Relaxed structures: P-3m1 La2O2S(01-11) on R-3m RbHoSe2(10-14)

5 cells of La2O2S(01-11) on 4 of RbHoSe2(10-14), with [10-1-1] along [3-2-1-1]; the film is strained by +3.5% and −4.9% in the plane and +0.7% along its normal. The learned potential PET-MAD placed the film on the substrate, for up to three pairs of terminations. DFT then relaxed up to 6 Å on each side of the interface, with the rest of the substrate held and the rest of the film rigid, and the same atoms of each slab alone.

The interface (24 Ho, 60 La, 60 O, 24 Rb, 30 S and 48 Se atoms), relaxed in r2SCAN+rVV10:
246
Lattice="4.1762 9.2543 0 -12.5285 9.2543 0 0 0 50.4" pbc="T T F"
Se 0.001 2.468 7.509
Rb -10.435 8.978 7.498
Rb -6.259 8.978 7.498
Rb -2.083 8.978 7.498
Rb 2.093 8.978 7.498
Se -8.351 11.723 7.509
Se -4.175 11.723 7.509
Se 0.001 11.723 7.509
Ho -2.09 4.283 7.996
Se -8.353 6.285 7.958
Se -4.177 6.285 7.958
Se 0 6.285 7.958
Ho -10.442 13.538 7.996
Ho -6.266 13.538 7.996
Ho -2.09 13.538 7.996
Se -8.353 15.54 7.958
Rb 0.001 1.654 10.825
Se -2.089 4.351 10.755
Ho -8.354 6.362 10.842
Ho -4.178 6.362 10.842
Ho -0.002 6.362 10.842
Rb -8.352 10.908 10.825
Rb -4.176 10.908 10.825
Rb 0.001 10.908 10.825
Se -10.441 13.605 10.755
Se -6.265 13.605 10.755
Se -2.089 13.605 10.755
Ho -8.354 15.617 10.842
Se -10.442 8.289 11.05
Se -6.266 8.289 11.05
Se -2.089 8.289 11.05
Se 2.087 8.289 11.05
Se -8.352 6.275 13.752
Se -4.176 6.275 13.752
Se 0 6.275 13.752
Se -8.352 15.529 13.752
Rb -2.088 3.6 13.973
Ho -10.441 8.228 13.973
Ho -6.264 8.228 13.973
Ho -2.088 8.228 13.973
Ho 2.088 8.228 13.973
Rb -10.441 12.855 13.973
Rb -6.264 12.855 13.973
Rb -2.088 12.855 13.973
Se 0 0.926 14.193
Se -8.352 10.18 14.193
Se -4.176 10.18 14.193
Se 0 10.18 14.193
Se -10.441 8.159 16.839
Se -6.264 8.159 16.839
Se -2.088 8.159 16.839
Se 2.088 8.16 16.839
Ho 0 0.858 17.059
Rb -4.176 5.485 17.059
Rb 0 5.485 17.059
Ho -8.352 10.112 17.059
Ho -4.176 10.112 17.059
Ho 0 10.112 17.059
Rb -8.352 14.739 17.059
Rb -4.176 14.739 17.059
Se -2.088 2.811 17.28
Se -10.441 12.065 17.28
Se -6.264 12.065 17.28
Se -2.088 12.065 17.28
Se 0.039 0.82 19.936
Se -4.213 10.022 19.925
Se 0.034 10.036 19.916
Rb -2.096 7.368 20.006
Se -8.373 10.073 19.953
Ho -2.052 2.757 20.136
Rb 2.102 7.402 20.116
Ho -2.094 11.939 20.14
Rb -6.293 7.322 20.249
Ho -6.272 12.025 20.155
Ho -10.439 12.067 20.179
Rb -6.221 16.613 20.167
Se 0 4.726 20.301
Se -4.143 13.885 20.347
Se -4.196 4.639 20.357
Se -8.356 14.008 20.36
Se -1.975 2.744 23.03
Se -2.022 11.781 23.019
Se -6.393 11.998 22.998
Se -2.326 6.662 23.135
Rb 0.02 0.205 23.193
Ho -4.157 4.527 23.164
Ho -0.093 4.95 23.216
Rb -4.369 9.156 23.167
Rb 0.002 9.291 23.208
Rb -8.373 9.405 23.243
Se -10.435 12.18 23.167
Ho -8.381 14.124 23.203
Ho -4.129 13.651 23.259
Se 2.046 6.754 23.419
Se -6.159 15.811 23.484
Se -6.333 6.312 23.707
O -0.433 5.213 25.353
O -4.024 13.025 25.387
O -2.301 9.201 25.755
O -11.622 10.75 25.854
S -3.584 3.917 26.11
La -2.388 6.841 26.209
S -8.6 14.627 26.216
La -0.795 2.946 26.261
S 2.205 9.316 26.396
La -4.076 10.576 26.357
La -5.807 14.157 26.422
La 1.256 6.32 26.547
S -6.942 11.066 26.506
La -7.487 17.768 26.459
La -6.293 4.659 26.567
S -5.11 7.699 26.582
O -5.75 16.404 26.574
La -9.735 11.839 26.667
La -0.504 10.127 26.759
La -7.959 8.183 26.925
O 1.058 4.031 27.43
O -0.531 7.707 27.363
O -2.264 11.612 27.419
O -9.744 9.654 27.567
O -3.764 15.057 27.572
O -1.239 2.752 28.643
O -2.801 6.444 28.648
O -4.466 10.238 28.687
O -6.192 13.81 28.756
O -7.92 17.539 28.752
La -2.962 4.151 29.428
La -4.583 7.827 29.444
La 2.854 9.673 29.446
La -6.322 11.499 29.464
La -7.967 15.192 29.472
S -5.697 4.878 29.634
S 1.789 6.685 29.579
S 0.083 10.409 29.603
S -9.095 12.269 29.629
S -7.398 8.539 29.696
La 0.664 3.766 29.769
La -0.972 7.45 29.767
La -10.198 9.321 29.846
La -2.658 11.224 29.825
La -4.312 14.847 29.853
O 0.524 1.451 30.561
O -1.125 5.139 30.562
O -2.758 8.843 30.559
O -4.449 12.538 30.605
O -6.136 16.229 30.585
O -3.356 3.803 31.842
O -5.026 7.505 31.842
O 2.491 9.356 31.842
O -6.697 11.206 31.842
O -8.367 14.908 31.842
La -5.147 5.168 32.611
La 2.37 7.019 32.611
La -6.818 8.87 32.611
La 0.699 10.721 32.611
La -8.488 12.572 32.611
S 1.264 4.083 32.781
S -7.924 5.934 32.781
S -0.407 7.784 32.781
S -9.595 9.635 32.781
S -2.077 11.486 32.781
La 0.155 1.154 32.95
La -1.516 4.855 32.95
La -3.186 8.557 32.95
La -4.857 12.259 32.95
La -6.527 15.96 32.95
O -1.637 2.52 33.723
O -3.307 6.222 33.723
O -4.978 9.924 33.723
O -6.648 13.626 33.723
O -8.319 17.327 33.723
O -5.549 4.902 34.99
O 1.968 6.752 34.99
O -7.22 8.603 34.99
O 0.298 10.454 34.99
O -8.89 12.305 34.99
La 1.847 4.416 35.759
La -7.341 6.266 35.759
La 0.177 8.117 35.759
La -9.011 9.968 35.759
La -1.494 11.819 35.759
S -0.93 5.181 35.928
S -2.6 8.883 35.928
S -11.788 10.734 35.928
S -4.271 12.585 35.928
S -5.941 16.286 35.928
La -2.038 2.252 36.098
La -3.709 5.954 36.098
La -5.379 9.655 36.098
La -7.05 13.357 36.098
La -8.72 17.059 36.098
O -3.83 3.619 36.871
O -5.5 7.321 36.871
O 2.017 9.171 36.871
O -7.171 11.022 36.871
O -8.841 14.724 36.871
O 1.445 4.149 38.138
O -7.742 6 38.138
O -0.225 7.851 38.138
O -9.413 9.702 38.138
O -1.896 11.553 38.138
La -0.341 5.522 38.856
La -9.528 7.373 38.856
La -2.011 9.224 38.856
La -11.199 11.075 38.856
La -3.682 12.926 38.856
S -1.451 2.571 39.037
S -3.121 6.272 39.037
S -4.792 9.974 39.037
S -6.462 13.676 39.037
S -8.133 17.378 39.037
La -4.221 3.313 39.261
La -5.892 7.014 39.261
La 1.626 8.865 39.261
La -7.562 10.716 39.261
La -9.232 14.418 39.261
O -6.008 4.68 40.009
O 1.509 6.531 40.009
O -7.679 8.382 40.009
O -0.162 10.233 40.009
O -9.349 12.084 40.009
O -0.769 5.222 41.155
O -2.439 8.924 41.155
O -11.627 10.775 41.155
O -4.11 12.626 41.155
O -5.78 16.328 41.155
La -0.852 2.927 41.911
La -2.523 6.629 41.911
La -4.193 10.331 41.911
La -5.864 14.032 41.911
La -7.534 17.734 41.911
S -3.589 3.673 42.325
S -5.26 7.374 42.325
S 2.257 9.225 42.325
S -6.93 11.076 42.325
S -8.601 14.778 42.325
La 1.083 6.195 42.353
La -8.104 8.046 42.353
La -0.587 9.897 42.353
La -9.775 11.747 42.353
La -2.258 13.598 42.353
O 0.964 3.86 42.902
O -0.706 7.561 42.902
O -9.894 9.412 42.902
O -2.377 11.263 42.902
O -4.047 14.965 42.902

The strained slab of P-3m1 La2O2S(01-11) alone (60 La, 60 O and 30 S atoms), relaxed in r2SCAN+rVV10:
150
Lattice="4.1762 9.2543 0 -12.5285 9.2543 0 0 0 30.24" pbc="T T F"
O -0.585 5.448 6.537
O -9.773 7.299 6.537
O -2.256 9.15 6.536
O -11.443 11.001 6.536
O -3.926 12.851 6.536
La -0.699 3.118 7.094
S -3.54 3.78 7.149
La -2.37 6.819 7.094
S -5.21 7.481 7.149
La -11.557 8.67 7.094
S 2.307 9.332 7.149
La -4.04 10.521 7.094
S -6.881 11.183 7.149
La -5.711 14.223 7.094
S -8.551 14.885 7.149
La 1.239 6.396 7.53
La -7.949 8.247 7.53
La -0.431 10.098 7.53
La -9.619 11.949 7.53
La -2.102 13.8 7.53
O 1.148 4.096 8.288
O -8.039 5.946 8.288
O -0.522 7.797 8.288
O -9.71 9.648 8.288
O -2.193 11.499 8.288
O -1.141 2.771 9.439
O -2.811 6.473 9.438
O -4.482 10.174 9.438
O -6.152 13.876 9.438
O -7.823 17.578 9.438
La -2.926 4.132 10.193
La -4.597 7.833 10.193
La 2.92 9.685 10.193
La -6.267 11.535 10.193
La -7.938 15.237 10.193
S -5.7 4.873 10.417
S 1.817 6.724 10.417
S -7.371 8.575 10.417
S 0.146 10.426 10.417
S -9.041 12.277 10.416
La 0.71 3.782 10.6
La -0.96 7.483 10.6
La -10.148 9.334 10.6
La -2.631 11.185 10.6
La -4.301 14.887 10.6
O 0.582 1.454 11.337
O -1.089 5.155 11.337
O -2.759 8.857 11.337
O -4.43 12.559 11.337
O -6.1 16.26 11.337
O -3.309 3.824 12.605
O -4.979 7.525 12.605
O 2.538 9.376 12.605
O -6.65 11.227 12.605
O -8.32 14.929 12.605
La -5.1 5.189 13.374
La 2.417 7.039 13.374
La -6.77 8.89 13.374
La 0.747 10.741 13.374
La -8.441 12.592 13.374
S 1.311 4.103 13.544
S -7.877 5.954 13.544
S -0.36 7.805 13.544
S -9.547 9.656 13.544
S -2.03 11.507 13.544
La 0.202 1.174 13.714
La -1.469 4.876 13.714
La -3.139 8.578 13.714
La -4.809 12.279 13.714
La -6.48 15.981 13.714
O -1.589 2.541 14.486
O -3.26 6.243 14.486
O -4.93 9.944 14.486
O -6.601 13.646 14.486
O -8.271 17.348 14.486
O -5.502 4.922 15.753
O 2.015 6.773 15.753
O -7.172 8.624 15.753
O 0.345 10.475 15.753
O -8.843 12.325 15.753
La 1.894 4.436 16.522
La -7.293 6.287 16.522
La 0.224 8.138 16.522
La -8.964 9.989 16.522
La -1.447 11.84 16.522
S -0.883 5.202 16.692
S -2.553 8.903 16.692
S -11.741 10.754 16.692
S -4.224 12.605 16.692
S -5.894 16.307 16.692
La -1.991 2.273 16.862
La -3.662 5.974 16.862
La -5.332 9.676 16.862
La -7.003 13.378 16.862
La -8.673 17.079 16.862
O -3.783 3.639 17.634
O -5.453 7.341 17.634
O 2.064 9.192 17.634
O -7.124 11.043 17.634
O -8.794 14.745 17.634
O 1.492 4.17 18.901
O -7.695 6.021 18.901
O -0.178 7.871 18.901
O -9.366 9.722 18.901
O -1.849 11.573 18.901
La -0.294 5.543 19.619
La -9.481 7.394 19.619
La -1.964 9.244 19.619
La -11.152 11.095 19.619
La -3.635 12.946 19.619
S -1.403 2.591 19.8
S -3.074 6.293 19.8
S -4.744 9.995 19.8
S -6.415 13.696 19.8
S -8.085 17.398 19.8
La -4.174 3.333 20.024
La -5.844 7.035 20.024
La 1.673 8.886 20.024
La -7.515 10.737 20.024
La -9.185 14.438 20.024
O -5.961 4.701 20.772
O 1.556 6.552 20.772
O -7.632 8.402 20.772
O -0.114 10.253 20.772
O -9.302 12.104 20.772
O -0.722 5.243 21.918
O -2.392 8.944 21.918
O -11.58 10.795 21.918
O -4.063 12.646 21.918
O -5.733 16.348 21.918
La -0.805 2.948 22.674
La -2.476 6.649 22.674
La -4.146 10.351 22.674
La -5.817 14.053 22.674
La -7.487 17.754 22.674
S -3.542 3.693 23.088
La 1.13 6.215 23.116
S -5.213 7.395 23.088
La -8.057 8.066 23.116
S 2.304 9.246 23.088
La -0.54 9.917 23.116
S -6.883 11.097 23.088
La -9.728 11.768 23.116
La -2.211 13.619 23.116
S -8.554 14.798 23.088
O 1.012 3.88 23.666
O -0.659 7.582 23.666
O -9.846 9.433 23.666
O -2.329 11.284 23.666
O -4 14.985 23.666
